Relaxed structures from a DFT study of interstitial H in amorphous InGaZnO4

They can include metastable forms and reference structures, such as a clean host or a free molecule. Learned potentials proposed many of the starting structures, and made any amorphous part.

A periodic cell (Ga24HIn24O96Zn24, charge +1), relaxed in r2SCAN:
169
Lattice="12.9591 0 0 0 12.9591 0 0 0 12.9591" pbc="T T T"
O 7.559 0.423 0.164
O 10.419 0.613 0.243
Zn 1.172 10.181 0.21
O 3.315 5.759 0.296
In 5.343 6.165 0.408
In 10.242 2.646 0.606
Zn 11.282 9.795 0.564
Zn 8.734 8.284 0.762
In 12 6.911 0.963
O 0.453 0.946 1.135
Zn 11.845 12.736 1.135
O 7.649 6.782 1.19
O 2.77 9.695 1.159
O 9.631 4.509 1.275
O 12.636 10.97 1.309
O 6.623 2.566 1.512
O 10.438 8.329 1.542
In 2.494 4.3 1.581
In 4.339 11.046 1.594
O 3.476 12.924 1.642
O 6.085 9.586 1.687
O 8.94 11.396 1.718
Ga 7.071 0.839 1.906
O 3.969 2.935 2.048
Zn 1.632 12.649 2.122
O 0.791 7.031 2.231
O 5.596 5.356 2.274
O 0.6 3.967 2.425
Ga 7.336 10.814 2.353
O 6.158 12.276 2.462
O 10.931 2.503 2.632
In 2.255 8.374 2.638
Ga 5.601 3.552 2.689
Ga 3.652 1.344 2.856
O 11.463 6.011 2.956
Ga 7.628 6.285 2.988
O 4.121 7.68 3.039
O 8.467 0.964 3.104
In 12.88 2.045 3.088
Zn 9.831 12.502 3.22
O 11.712 12.59 3.173
In 10.162 4.331 3.326
Ga 0.359 5.585 3.279
Ga 12.552 10.927 3.25
O 1.408 11.193 3.347
O 1.909 1.269 3.516
O 2.814 5.224 3.541
Zn 10.599 7.863 3.618
O 8.112 4.616 3.67
Ga 4.554 6.004 3.836
O 4.2 10.701 3.817
In 5.484 9.003 3.894
O 11.845 9.41 3.967
O 7.373 9.983 3.958
O 5.047 1.323 4.09
O 6.309 6.964 4.132
O 8.794 7.322 4.131
Zn 5.124 12.34 4.438
O 5.346 4.118 4.48
O 1.912 8.871 4.666
Ga 2.432 10.8 4.91
In 8.036 1.059 5.066
O 0.513 5.494 5.102
O 12.919 1.75 5.176
O 9.416 12.087 5.17
Zn 7.156 4.489 5.32
O 10.837 4.08 5.383
O 3.042 12.592 5.389
Ga 1.734 1.152 5.457
Ga 7.479 7.662 5.53
Zn 8.095 10.696 5.53
In 2.399 4.727 5.598
O 11.279 7.244 5.606
O 4.008 6.256 5.721
O 6.723 12.432 5.721
In 12.842 8.948 5.782
In 4.862 2.543 5.929
O 2.751 2.692 5.901
Ga 11.828 5.501 5.949
O 7.058 2.632 6.045
O 5.976 8.768 6.023
O 0.646 10.927 5.95
Zn 11.441 2.352 6.223
In 2.959 8.03 6.331
O 8.643 8.957 6.481
O 9.571 1.501 6.556
O 7.092 6.038 6.582
O 3.395 10.122 6.619
Ga 10.213 8 6.905
Ga 9.94 12.617 6.859
O 1.09 7.941 7.183
O 1.384 0.378 7.28
Ga 5.314 6.019 7.34
O 11.326 9.412 7.296
O 4.756 0.996 7.437
Ga 0.147 11.899 7.373
In 3.377 12.176 7.439
O 4.831 4.197 7.521
Ga 6.338 12.8 7.496
Zn 8.112 2.414 7.707
O 2.074 5.099 7.7
O 12.138 5.499 7.75
O 11.536 12.792 7.658
In 5.199 9.463 7.876
O 4.256 7.469 7.987
O 8.707 11.776 7.976
O 12.433 2.479 8.15
O 9.556 6.893 8.196
O 5.336 11.473 8.171
Zn 8.772 9.891 8.316
H 7.36 8.108 8.378
Zn 8.068 5.671 8.458
Zn 1.365 1.764 8.644
O 7.13 0.99 8.67
Ga 3.348 4.218 8.662
In 0.824 6.55 8.664
O 8.374 3.837 8.88
Ga 12.165 4.098 8.899
O 7.119 8.852 8.954
Zn 11.899 9.528 9.14
O 0.094 11.072 9.084
O 6.235 6.147 9.166
Zn 11.623 1.007 9.277
O 2.973 2.539 9.281
O 2.712 12.273 9.384
In 4.897 1.569 9.543
Zn 8.524 0.035 9.639
O 9.868 1.435 9.828
O 12.284 7.707 9.831
O 9.92 9.317 9.836
O 4.299 9.448 9.845
O 10.796 4.443 10.117
In 4.04 7.414 10.129
O 0.446 4.686 10.166
O 3.865 5.189 10.199
In 10.335 6.995 10.158
Ga 9.385 3.175 10.257
Ga 1.108 12.043 10.265
O 0.356 0.825 10.43
Zn 5.911 4.675 10.401
O 1.995 7.098 10.42
Zn 7.032 7.58 10.613
O 5.941 2.816 10.745
O 8.483 6.372 10.791
In 3.864 11.209 10.828
O 5.005 12.952 10.789
O 8.178 11.802 11.133
Ga 9.062 10.15 11.219
Zn 0.498 7.687 11.451
Ga 12.037 4.825 11.65
In 2.194 5.125 11.557
O 1.847 11.245 11.717
O 5.423 7.616 11.814
Zn 6.366 12.456 11.942
O 8.784 3.221 11.99
O 7.919 9.008 12.123
O 10.77 6.199 12.211
In 0.647 1.948 12.273
O 11.898 3.12 12.334
O 6.556 4.881 12.308
O 10.284 10.897 12.349
Zn 6.776 2.86 12.486
O 0.371 5.878 12.53
O 5.132 10.974 12.537
O 2.081 3.325 12.61
In 8.632 5.371 12.659
Zn 5.996 9.274 12.693
O 12.809 8.704 12.858
Ga 9.124 12.307 12.958

A periodic cell (Ga24HIn24O96Zn24, charge +1), relaxed in HSE06:
169
Lattice="12.9591 0 0 0 12.9591 0 0 0 12.9591" pbc="T T T"
Ga 9.107 12.314 0.009
O 7.537 0.426 0.168
Zn 1.182 10.171 0.205
O 10.401 0.614 0.267
O 3.323 5.74 0.276
In 5.342 6.138 0.382
Zn 11.306 9.798 0.546
In 10.263 2.645 0.596
Zn 8.75 8.274 0.752
In 12.021 6.921 0.951
O 0.445 0.957 1.142
O 7.675 6.769 1.193
O 2.755 9.7 1.197
Zn 11.84 12.744 1.159
O 9.626 4.482 1.266
O 12.651 10.971 1.308
O 6.612 2.571 1.518
O 10.462 8.326 1.522
In 2.509 4.306 1.571
In 4.322 11.044 1.6
O 6.056 9.604 1.695
O 8.898 11.403 1.72
O 3.464 12.915 1.655
Ga 7.071 0.849 1.911
O 3.961 2.93 2.037
Zn 1.622 12.658 2.147
O 0.797 7.042 2.234
O 5.57 5.368 2.256
O 0.626 3.98 2.415
Ga 7.3 10.829 2.358
O 6.141 12.297 2.462
O 10.966 2.521 2.615
Ga 5.582 3.568 2.67
In 2.253 8.376 2.663
Ga 3.65 1.345 2.852
O 11.472 6.005 2.932
Ga 7.653 6.315 2.994
O 8.451 0.965 3.125
In 12.904 2.081 3.087
O 4.108 7.699 3.087
Ga 12.545 10.915 3.245
Zn 9.801 12.48 3.23
O 11.678 12.552 3.17
In 10.178 4.329 3.308
Ga 0.364 5.591 3.268
O 1.386 11.211 3.378
O 1.913 1.282 3.517
O 2.829 5.22 3.536
Zn 10.614 7.861 3.612
O 8.151 4.659 3.676
Ga 4.557 6.013 3.833
O 4.195 10.707 3.824
In 5.473 9.014 3.914
O 11.859 9.403 3.982
O 7.339 10.008 3.963
O 5.019 1.325 4.102
O 6.313 6.97 4.12
O 8.79 7.371 4.126
Zn 5.128 12.344 4.435
O 5.354 4.117 4.463
O 1.908 8.878 4.677
Ga 2.422 10.801 4.921
In 8.032 1.052 5.081
O 0.521 5.479 5.084
O 12.929 1.75 5.161
O 9.406 12.076 5.184
Zn 7.157 4.485 5.297
O 10.859 4.077 5.362
O 3.027 12.59 5.407
Ga 1.741 1.162 5.458
Ga 7.474 7.665 5.527
Zn 8.107 10.676 5.531
In 2.407 4.737 5.59
O 11.279 7.229 5.608
O 4.002 6.266 5.72
O 6.72 12.454 5.731
In 12.843 8.954 5.797
In 4.862 2.548 5.922
O 2.759 2.708 5.887
Ga 11.844 5.494 5.94
O 7.052 2.63 6.038
O 5.981 8.768 6.028
O 0.659 10.91 5.993
Zn 11.446 2.347 6.211
In 2.958 8.032 6.332
O 9.565 1.491 6.548
O 8.648 8.94 6.493
O 7.091 6.04 6.569
O 3.397 10.109 6.624
Ga 10.217 7.979 6.907
Ga 9.939 12.614 6.863
O 1.094 7.921 7.169
O 1.386 0.389 7.285
Ga 5.322 6.024 7.336
O 11.328 9.384 7.301
Ga 0.152 11.913 7.385
In 3.371 12.171 7.438
O 4.744 1.013 7.451
O 4.828 4.21 7.509
Ga 6.308 12.82 7.492
O 11.543 12.808 7.637
Zn 8.101 2.406 7.707
O 2.078 5.102 7.691
O 12.154 5.487 7.738
In 5.192 9.465 7.873
O 4.267 7.47 7.987
O 8.746 11.757 7.994
O 5.321 11.472 8.136
O 12.437 2.486 8.163
O 9.565 6.89 8.214
Zn 8.775 9.871 8.326
Zn 8.078 5.66 8.432
H 7.335 8.107 8.379
Ga 3.352 4.226 8.65
O 7.136 0.974 8.661
Zn 1.365 1.768 8.654
In 0.825 6.546 8.652
O 8.398 3.831 8.871
Ga 12.17 4.104 8.901
O 7.107 8.85 8.953
Zn 11.888 9.531 9.144
O 0.067 11.095 9.099
O 6.258 6.137 9.158
Zn 11.629 1.006 9.275
O 2.979 2.552 9.276
O 2.704 12.245 9.372
Zn 8.532 0.024 9.632
In 4.874 1.564 9.558
O 9.876 1.428 9.835
O 12.276 7.698 9.821
O 4.301 9.445 9.842
O 9.913 9.316 9.863
O 10.809 4.431 10.12
In 4.03 7.42 10.12
O 0.449 4.696 10.164
O 3.863 5.198 10.188
In 10.335 7.001 10.171
Ga 9.399 3.169 10.251
Ga 1.108 12.041 10.269
Zn 5.904 4.669 10.397
O 1.998 7.093 10.399
O 0.37 0.824 10.453
Zn 7.03 7.568 10.611
O 5.924 2.808 10.741
O 8.502 6.397 10.837
In 3.857 11.199 10.821
O 4.997 12.933 10.77
O 8.176 11.808 11.147
Ga 9.052 10.156 11.237
Zn 0.489 7.663 11.433
In 2.197 5.12 11.546
Ga 12.048 4.824 11.649
O 1.855 11.226 11.702
O 5.412 7.604 11.81
Zn 6.35 12.439 11.944
O 8.796 3.219 11.98
O 7.909 9.02 12.137
O 10.794 6.192 12.21
In 0.653 1.949 12.287
O 11.913 3.121 12.334
O 6.568 4.875 12.3
O 10.265 10.899 12.369
Zn 6.791 2.851 12.475
O 0.384 5.876 12.524
O 5.105 10.966 12.537
O 2.076 3.329 12.6
In 8.64 5.357 12.665
Zn 5.985 9.269 12.702
O 12.822 8.7 12.84

A periodic cell (Ga24HIn24O96Zn24, net moment 1 μB), relaxed in r2SCAN:
169
Lattice="12.9591 0 0 0 12.9591 0 0 0 12.9591" pbc="T T T"
O 7.534 0.458 0.157
Zn 1.18 10.202 0.231
O 10.401 0.625 0.271
O 3.327 5.742 0.285
In 5.358 6.175 0.388
Zn 11.286 9.709 0.365
In 10.24 2.651 0.62
Zn 8.809 8.273 0.781
In 12.019 6.857 0.995
O 0.437 0.895 1.138
Zn 11.821 12.684 1.113
O 7.673 6.789 1.206
O 2.767 9.682 1.163
O 9.623 4.506 1.292
O 12.546 10.889 1.273
O 6.628 2.568 1.53
In 2.505 4.301 1.585
O 10.507 8.306 1.599
In 4.343 11.028 1.584
O 3.471 12.909 1.646
O 6.053 9.577 1.689
O 8.921 11.398 1.682
Ga 7.064 0.834 1.914
O 3.971 2.928 2.055
Zn 1.633 12.633 2.146
O 5.574 5.369 2.267
O 0.813 6.99 2.251
Ga 7.327 10.794 2.325
O 0.615 3.939 2.428
O 6.154 12.266 2.45
O 10.928 2.494 2.649
Ga 5.602 3.566 2.683
In 2.25 8.369 2.651
Ga 3.654 1.334 2.856
O 11.484 5.971 2.987
Ga 7.642 6.299 3.002
O 8.461 0.949 3.112
In 12.875 2.021 3.083
O 4.117 7.684 3.064
Ga 12.518 10.873 3.212
Zn 9.816 12.476 3.206
O 11.698 12.546 3.154
In 10.156 4.317 3.345
Ga 0.387 5.548 3.307
O 1.379 11.149 3.324
O 1.906 1.256 3.51
O 2.809 5.219 3.557
O 8.105 4.615 3.668
Zn 10.615 7.838 3.654
Ga 4.555 6.009 3.847
O 4.188 10.696 3.809
In 5.489 9.007 3.91
O 7.381 9.986 3.943
O 11.855 9.374 3.993
O 5.041 1.303 4.094
O 6.314 6.965 4.142
O 8.802 7.316 4.149
Zn 5.111 12.323 4.442
O 5.343 4.111 4.477
O 1.919 8.85 4.679
Ga 2.42 10.786 4.91
In 8.034 1.027 5.078
O 0.508 5.449 5.127
O 12.909 1.721 5.17
O 9.408 12.066 5.166
Zn 7.153 4.472 5.317
O 10.821 4.057 5.406
O 3.024 12.587 5.384
Ga 1.73 1.142 5.46
Zn 8.096 10.664 5.54
In 2.415 4.735 5.628
O 11.276 7.226 5.633
Ga 7.478 7.655 5.565
O 4.022 6.257 5.736
O 6.708 12.411 5.721
In 12.877 8.921 5.794
In 4.858 2.527 5.926
O 2.745 2.686 5.892
O 7.056 2.614 6.04
Ga 11.816 5.482 5.965
O 5.981 8.78 6.038
O 0.651 10.916 5.953
Zn 11.434 2.32 6.23
In 3.023 8.056 6.363
O 8.652 8.936 6.488
O 9.562 1.466 6.569
O 7.112 6.012 6.574
O 3.397 10.134 6.589
Ga 10.229 8.017 6.947
Ga 9.919 12.568 6.871
O 1.137 7.914 7.184
O 1.373 0.368 7.28
O 11.384 9.4 7.289
O 4.742 0.985 7.433
Ga 5.352 5.999 7.371
Ga 0.139 11.885 7.371
In 3.361 12.137 7.441
O 4.829 4.179 7.511
Ga 6.316 12.777 7.495
Zn 8.104 2.408 7.71
O 2.083 5.085 7.722
O 11.523 12.77 7.654
O 12.159 5.468 7.757
O 4.304 7.449 8.02
In 5.314 9.426 7.989
O 8.683 11.72 7.968
O 12.433 2.455 8.146
O 9.633 6.872 8.235
O 5.295 11.469 8.177
Zn 8.115 5.699 8.428
Zn 8.545 9.791 8.364
O 7.121 0.972 8.658
Zn 1.375 1.74 8.656
Ga 3.365 4.21 8.674
In 0.818 6.541 8.664
O 8.393 3.841 8.869
Ga 12.167 4.071 8.907
O 6.28 6.068 9.149
O 0.094 11.074 9.092
O 7.005 9.084 9.201
Zn 11.863 9.552 9.15
Zn 11.611 0.993 9.269
O 2.976 2.534 9.293
O 2.698 12.311 9.392
In 4.896 1.551 9.54
Zn 8.516 12.956 9.608
O 9.854 1.407 9.825
O 12.29 7.718 9.848
O 9.909 9.345 9.815
O 4.087 9.452 9.811
O 10.81 4.383 10.134
O 0.451 4.646 10.178
O 3.888 5.175 10.21
In 10.316 7.086 10.228
In 4.016 7.421 10.157
Ga 9.382 3.152 10.252
Ga 1.098 12.05 10.271
O 0.341 0.829 10.436
Zn 5.936 4.65 10.417
O 1.986 7.042 10.424
Zn 7.022 7.604 10.395
O 5.958 2.787 10.745
In 3.848 11.212 10.827
O 4.982 12.956 10.814
O 8.471 6.459 10.863
Ga 9.05 10.164 11.214
O 8.175 11.832 11.153
Zn 0.501 7.64 11.455
Ga 12.04 4.79 11.65
In 2.202 5.084 11.553
O 1.828 11.283 11.744
O 5.448 7.606 11.778
Zn 6.359 12.435 11.942
O 8.791 3.218 11.99
O 10.782 6.142 12.235
H 10.569 8.576 12.178
In 0.652 1.921 12.29
O 6.559 4.846 12.328
O 7.963 9.124 12.267
O 10.329 10.989 12.278
O 11.914 3.1 12.374
Zn 6.795 2.819 12.49
O 0.378 5.84 12.54
O 5.128 10.95 12.523
O 2.094 3.293 12.623
In 8.622 5.372 12.669
Zn 6.039 9.26 12.665
O 12.905 8.652 12.902
Ga 9.104 12.332 12.936

A periodic cell (Ga24HIn24O96Zn24, net moment 1 μB), relaxed in HSE06:
169
Lattice="12.9591 0 0 0 12.9591 0 0 0 12.9591" pbc="T T T"
O 7.529 0.437 0.165
Zn 1.179 10.176 0.215
O 10.393 0.615 0.286
O 3.328 5.731 0.269
In 5.352 6.149 0.367
Zn 11.293 9.769 0.487
In 10.255 2.642 0.603
Zn 8.796 8.261 0.775
In 12.036 6.888 0.982
O 0.441 0.929 1.148
O 7.69 6.766 1.211
O 2.749 9.688 1.199
Zn 11.83 12.717 1.157
O 9.611 4.473 1.275
O 12.62 10.937 1.306
O 6.615 2.564 1.529
In 2.521 4.306 1.577
O 10.503 8.307 1.577
In 4.328 11.024 1.593
O 6.038 9.593 1.695
O 8.895 11.4 1.703
O 3.466 12.899 1.657
Ga 7.073 0.839 1.915
O 3.963 2.92 2.04
O 5.544 5.371 2.248
Zn 1.626 12.642 2.158
O 0.815 7.017 2.25
Ga 7.298 10.81 2.338
O 0.64 3.962 2.417
O 6.145 12.286 2.456
O 10.97 2.515 2.621
Ga 5.583 3.573 2.664
In 2.255 8.374 2.677
Ga 3.653 1.333 2.852
O 11.49 5.974 2.954
Ga 7.668 6.322 3.011
O 8.452 0.956 3.131
In 12.908 2.067 3.087
O 4.111 7.7 3.1
Ga 12.538 10.89 3.244
Zn 9.793 12.46 3.224
O 11.672 12.528 3.172
In 10.176 4.316 3.317
Ga 0.391 5.566 3.289
O 1.383 11.186 3.374
O 1.914 1.27 3.514
O 2.823 5.218 3.551
O 8.149 4.653 3.676
Zn 10.627 7.843 3.65
Ga 4.558 6.015 3.843
O 4.193 10.701 3.816
In 5.481 9.014 3.928
O 11.875 9.38 4
O 7.348 10.006 3.955
O 5.018 1.31 4.103
O 6.317 6.965 4.129
O 8.796 7.363 4.147
Zn 5.121 12.33 4.44
O 5.352 4.109 4.46
O 1.917 8.856 4.689
Ga 2.425 10.79 4.93
In 8.031 1.025 5.088
O 0.518 5.446 5.104
O 12.926 1.733 5.159
O 9.401 12.057 5.18
Zn 7.155 4.467 5.294
O 10.849 4.058 5.375
O 3.022 12.592 5.408
Ga 1.743 1.152 5.463
Zn 8.111 10.648 5.542
In 2.42 4.746 5.618
O 11.28 7.215 5.627
Ga 7.47 7.656 5.564
O 4.013 6.267 5.735
O 6.71 12.438 5.731
In 12.88 8.929 5.805
In 4.858 2.533 5.923
O 2.755 2.705 5.881
O 7.052 2.613 6.034
Ga 11.834 5.478 5.951
O 5.977 8.771 6.043
O 0.655 10.907 5.986
Zn 11.442 2.32 6.217
In 3.021 8.061 6.368
O 8.652 8.924 6.496
O 9.56 1.459 6.556
O 7.103 6.013 6.56
O 3.388 10.128 6.592
Ga 10.23 7.999 6.934
Ga 9.921 12.569 6.874
O 1.139 7.902 7.173
O 1.375 0.377 7.285
O 11.383 9.372 7.291
Ga 5.349 6.004 7.367
Ga 0.143 11.899 7.382
In 3.36 12.13 7.445
O 4.736 1.002 7.451
O 4.819 4.192 7.501
Ga 6.293 12.796 7.492
O 11.53 12.788 7.636
Zn 8.096 2.393 7.708
O 2.08 5.088 7.713
O 12.172 5.46 7.743
O 4.308 7.454 8.023
In 5.325 9.421 7.996
O 8.726 11.703 7.984
O 5.29 11.46 8.132
O 12.435 2.466 8.161
O 9.628 6.86 8.223
Zn 8.11 5.677 8.398
Zn 8.556 9.777 8.375
O 7.132 0.954 8.653
Zn 1.373 1.743 8.664
Ga 3.36 4.218 8.664
In 0.819 6.541 8.652
O 8.419 3.829 8.854
Ga 12.172 4.082 8.909
O 6.288 6.056 9.139
O 0.068 11.093 9.103
O 7.005 9.071 9.195
Zn 11.851 9.55 9.15
Zn 11.619 0.994 9.269
O 2.979 2.544 9.288
O 2.693 12.288 9.385
In 4.871 1.545 9.555
Zn 8.53 12.942 9.605
O 9.863 1.404 9.833
O 12.273 7.698 9.825
O 9.906 9.33 9.839
O 4.107 9.452 9.816
O 10.817 4.387 10.134
Ga 9.394 3.149 10.245
O 0.45 4.661 10.179
O 3.871 5.188 10.2
In 10.307 7.065 10.2
In 3.998 7.431 10.152
Ga 1.099 12.046 10.274
Zn 5.915 4.648 10.414
O 1.978 7.052 10.412
Zn 7.018 7.586 10.393
O 0.355 0.826 10.459
O 5.93 2.783 10.742
In 3.84 11.203 10.828
O 4.991 12.928 10.786
O 8.482 6.458 10.88
Ga 9.043 10.15 11.232
O 8.185 11.822 11.16
Zn 0.471 7.638 11.435
In 2.194 5.097 11.548
Ga 12.044 4.797 11.649
O 1.836 11.255 11.724
O 5.427 7.593 11.778
Zn 6.358 12.413 11.938
O 8.797 3.215 11.977
H 10.561 8.364 12.122
O 10.789 6.15 12.237
In 0.653 1.933 12.299
O 6.565 4.845 12.319
O 7.946 9.11 12.265
O 10.298 10.939 12.327
O 11.92 3.105 12.363
Zn 6.801 2.82 12.478
O 0.376 5.854 12.533
O 5.105 10.945 12.529
O 2.081 3.31 12.61
In 8.626 5.36 12.668
Zn 6.022 9.255 12.671
O 12.853 8.672 12.866
Ga 9.104 12.316 12.949

A periodic cell (Ga24HIn24O96Zn24, charge -1), relaxed in r2SCAN:
169
Lattice="12.9591 0 0 0 12.9591 0 0 0 12.9591" pbc="T T T"
O 7.529 0.463 0.159
Zn 1.185 10.179 0.214
O 10.396 0.631 0.301
O 3.33 5.751 0.288
In 5.369 6.17 0.395
Zn 11.283 9.705 0.409
In 10.24 2.647 0.642
Zn 8.844 8.235 0.654
In 12.012 6.859 0.962
O 0.447 0.888 1.135
Zn 11.83 12.668 1.088
O 7.676 6.789 1.185
O 2.768 9.673 1.172
O 9.521 4.444 1.332
O 12.603 10.907 1.281
O 6.611 2.558 1.537
In 2.506 4.312 1.589
O 10.495 8.284 1.576
In 4.335 11.025 1.6
O 3.474 12.912 1.643
O 6.044 9.581 1.7
O 8.909 11.42 1.698
Ga 7.063 0.83 1.916
O 3.966 2.934 2.061
Zn 1.634 12.62 2.133
O 0.807 6.963 2.238
O 5.58 5.364 2.273
Ga 7.327 10.79 2.331
O 0.621 3.924 2.432
O 6.154 12.266 2.46
In 2.247 8.34 2.642
O 10.933 2.496 2.673
Ga 5.601 3.563 2.696
Ga 3.651 1.337 2.854
O 11.462 5.957 2.974
Ga 7.646 6.309 2.99
O 8.466 0.971 3.106
In 12.876 2.002 3.079
O 4.122 7.68 3.058
O 11.708 12.55 3.147
Ga 12.538 10.878 3.211
Zn 9.825 12.499 3.196
Ga 0.349 5.532 3.296
O 1.397 11.159 3.337
In 10.133 4.312 3.358
O 1.908 1.249 3.513
O 2.819 5.218 3.558
Zn 10.599 7.848 3.628
O 8.091 4.63 3.694
O 4.195 10.695 3.82
Ga 4.562 6.007 3.855
In 5.492 9.001 3.916
O 7.383 9.983 3.948
O 11.871 9.366 3.967
O 5.04 1.314 4.09
O 6.318 6.961 4.146
O 8.799 7.322 4.142
Zn 5.115 12.331 4.447
O 5.344 4.113 4.489
O 1.927 8.841 4.67
Ga 2.428 10.78 4.915
In 8.031 1.05 5.069
O 0.496 5.444 5.116
O 12.91 1.711 5.17
O 9.418 12.081 5.154
Zn 7.148 4.506 5.346
O 10.815 4.059 5.412
O 3.037 12.586 5.385
Ga 1.736 1.139 5.459
Zn 8.123 10.665 5.527
In 2.411 4.741 5.624
Ga 7.491 7.653 5.574
O 4.022 6.253 5.734
O 11.249 7.226 5.66
O 6.713 12.433 5.695
In 12.876 8.91 5.776
In 4.862 2.526 5.934
O 2.746 2.687 5.894
O 0.656 10.911 5.937
O 7.06 2.632 6.042
Ga 11.807 5.489 5.966
O 5.985 8.778 6.035
Zn 11.439 2.33 6.221
In 3.022 8.04 6.361
O 8.665 8.938 6.489
O 9.561 1.486 6.566
O 7.14 6.032 6.607
O 3.395 10.124 6.599
Ga 9.892 12.592 6.867
Ga 10.242 8.032 7.01
O 1.131 7.888 7.162
O 1.373 0.359 7.27
O 11.409 9.426 7.254
O 4.778 0.968 7.418
Ga 5.396 5.996 7.411
Ga 0.136 11.881 7.351
In 3.395 12.145 7.436
O 4.839 4.182 7.52
Ga 6.4 12.742 7.5
Zn 8.091 2.439 7.713
O 2.077 5.084 7.72
O 11.494 12.722 7.668
O 12.156 5.443 7.755
O 8.543 11.786 7.886
O 4.307 7.436 8.02
In 5.301 9.416 7.98
O 12.447 2.427 8.127
O 5.325 11.461 8.156
Zn 8.486 9.835 8.342
O 9.675 6.968 8.376
Zn 1.389 1.734 8.644
Zn 8.19 5.755 8.616
O 7.114 1.002 8.675
Ga 3.362 4.211 8.671
In 0.793 6.543 8.669
O 8.398 3.845 8.896
Ga 12.182 4.043 8.899
Zn 11.862 9.599 9.121
O 0.136 11.086 9.072
O 6.275 6.07 9.183
O 6.984 9.051 9.175
Zn 11.619 0.977 9.262
O 2.994 2.522 9.27
O 2.725 12.331 9.387
In 4.922 1.537 9.518
Zn 8.487 12.948 9.63
O 9.904 9.59 9.682
O 9.855 1.359 9.817
O 12.306 7.767 9.829
O 4.081 9.449 9.808
O 10.851 4.247 10.148
O 0.466 4.63 10.165
O 3.881 5.167 10.213
In 4.025 7.412 10.154
Ga 9.386 3.103 10.256
Ga 1.123 12.059 10.26
O 0.353 0.831 10.434
Zn 5.924 4.64 10.431
O 1.991 7.047 10.415
In 10.299 7.327 10.424
Zn 7.03 7.641 10.451
O 5.935 2.778 10.761
O 8.463 6.416 10.83
In 3.859 11.211 10.824
O 5.019 12.935 10.789
Ga 9.127 10.152 11.242
O 8.188 11.822 11.167
Zn 0.504 7.673 11.437
Ga 12.034 4.754 11.64
In 2.194 5.098 11.554
O 1.841 11.281 11.734
O 5.432 7.608 11.793
H 10.316 8.504 11.919
Zn 6.375 12.41 11.942
O 8.787 3.179 11.99
O 7.91 9.135 12.206
In 0.67 1.921 12.294
O 6.554 4.828 12.337
O 10.76 6.017 12.28
O 10.344 11.01 12.334
O 11.941 3.09 12.434
Zn 6.795 2.796 12.495
O 0.37 5.847 12.503
O 5.111 10.96 12.538
O 2.106 3.3 12.623
In 8.625 5.333 12.655
Zn 6.019 9.27 12.68
O 12.902 8.651 12.901
Ga 9.107 12.336 12.938
